Relaxed surfaces of MgGeN2 (P-4m2)

Miller indices refer to the conventional cell with roughly a = 3.1 Å, c = 4.8 Å. A slab's termination, or an adsorbate's site, needn't be the most stable one. Unless it was free, the lattice is the bulk crystal's, which may come from another functional.

A (112) slab (7 Ge, 7 Mg and 14 N atoms), relaxed in r2SCAN+rVV10:
28
Lattice="4.3991 0 0 0 6.4964 0 0 0 24.2066" pbc="T T F"
N 3.518 1.883 7.184
Mg 4.363 3.64 7.242
N 3.239 5.288 7.334
Ge 4.185 0.328 7.542
N 1.152 0.301 8.802
Mg 2.212 2.061 8.759
N 1.098 3.761 8.931
Ge 2.2 5.253 8.889
N 3.321 5.316 10.409
Mg 0.009 0.558 10.513
Ge 0 3.774 10.476
N 3.282 2.26 10.554
N 1.107 3.822 11.999
Ge 2.208 2.298 12.103
Mg 2.205 5.546 12.103
N 1.107 0.773 12.208
Ge 0 0.821 13.73
N 3.282 2.335 13.653
Mg 0.009 4.037 13.694
N 3.321 5.776 13.797
N 1.098 0.834 15.275
Ge 2.2 5.838 15.318
Mg 2.212 2.534 15.448
N 1.152 4.294 15.404
Ge 4.185 4.267 16.665
N 3.239 5.803 16.873
Mg 4.363 0.955 16.965
N 3.518 2.712 17.023

A (210) slab (16 Ge, 16 Mg and 32 N atoms), relaxed in r2SCAN+rVV10:
64
Lattice="6.9556 0 0 0 9.5607 0 0 0 25.4489" pbc="T T F"
Ge 0.886 6.859 7.212
N 4.677 9.092 7.598
N 6.221 6.242 7.726
Mg 2.944 4.737 7.783
Mg 2.72 0.091 7.867
N 5.507 0.387 7.861
Ge 4.583 2.536 8.406
N 1.455 8.23 8.453
N 1.607 3.616 8.637
Ge 5.035 7.256 8.664
Mg 6.942 4.691 9.045
N 3.536 6.209 9.09
N 3.354 1.333 9.278
Mg 0.052 9.49 9.254
N 5.539 3.376 9.833
Ge 2.097 7.168 9.914
Ge 2.044 2.482 9.957
N 5.644 8.259 10.102
N 0.647 1.336 10.582
Mg 4.167 4.761 10.575
N 0.685 6.091 10.556
Mg 4.165 0.026 10.656
Ge 6.199 2.373 11.278
N 2.775 8.221 11.283
N 2.818 3.454 11.413
Ge 6.315 7.141 11.416
Mg 1.39 0 12.01
Mg 1.374 4.762 11.98
N 4.875 6.071 12.006
N 4.86 1.308 12.063
N 6.909 3.438 12.656
Ge 3.476 7.158 12.686
Ge 3.48 2.378 12.763
N 0.046 8.219 12.792
N 2.08 1.29 13.443
Mg 5.566 4.781 13.439
N 2.095 6.088 13.386
Mg 5.582 9.543 13.468
Ge 0.64 2.361 14.033
N 4.138 8.234 14.036
N 4.18 3.44 14.166
Ge 0.757 7.153 14.171
Mg 2.79 4.806 14.793
N 6.27 1.31 14.893
N 6.308 6.116 14.867
Mg 2.789 9.541 14.874
N 1.312 3.479 15.347
Ge 4.858 2.388 15.535
Ge 4.911 7.262 15.492
N 1.417 8.157 15.616
Mg 6.903 4.71 16.195
N 3.601 6.113 16.171
N 3.42 1.429 16.359
Mg 0.013 9.472 16.404
Ge 1.921 2.476 16.785
N 5.349 8.396 16.812
N 5.5 3.45 16.996
Ge 2.372 7.317 17.043
Mg 4.235 4.871 17.582
N 1.448 5.167 17.587
N 0.734 1.461 17.722
Mg 4.012 9.517 17.666
N 2.278 4.311 17.851
Ge 6.069 2.079 18.237

A (100) slab (10 Ge, 10 Mg and 20 N atoms), relaxed in r2SCAN+rVV10:
40
Lattice="3.1106 0 0 0 9.5607 0 0 0 29.8731" pbc="T T F"
Mg 0 9.335 7.341
N 0 7.303 7.758
N 1.555 0.483 8.251
N 0 3.259 8.648
Ge 1.555 6.932 8.616
Ge 1.555 2.272 8.891
Mg 0 0.302 10.137
Mg 0 4.683 10.144
N 1.555 6.084 10.193
N 1.555 1.5 10.642
N 0 8.348 11.557
Ge 1.555 7.295 11.702
N 0 3.718 11.937
Ge 1.555 2.652 12.021
Mg 0 0.246 13.225
N 1.555 6.336 13.287
N 1.555 1.563 13.543
Mg 0 5.027 13.462
Ge 1.555 7.423 14.815
N 0 8.493 14.801
Ge 1.555 2.642 15.058
N 0 3.713 15.072
N 1.555 6.343 16.33
Mg 0 0.247 16.411
N 1.555 1.556 16.587
Mg 0 5.026 16.648
Ge 1.555 7.433 17.852
N 0 8.498 17.936
Ge 1.555 2.514 18.171
N 0 3.568 18.316
N 1.555 6.281 19.231
N 1.555 1.304 19.68
Mg 0 5.083 19.736
Mg 0 9.464 19.729
Ge 1.555 7.053 20.982
N 0 8.039 21.225
Ge 1.555 2.152 21.257
N 1.555 5.264 21.622
N 0 2.522 22.115
Mg 0 4.554 22.532
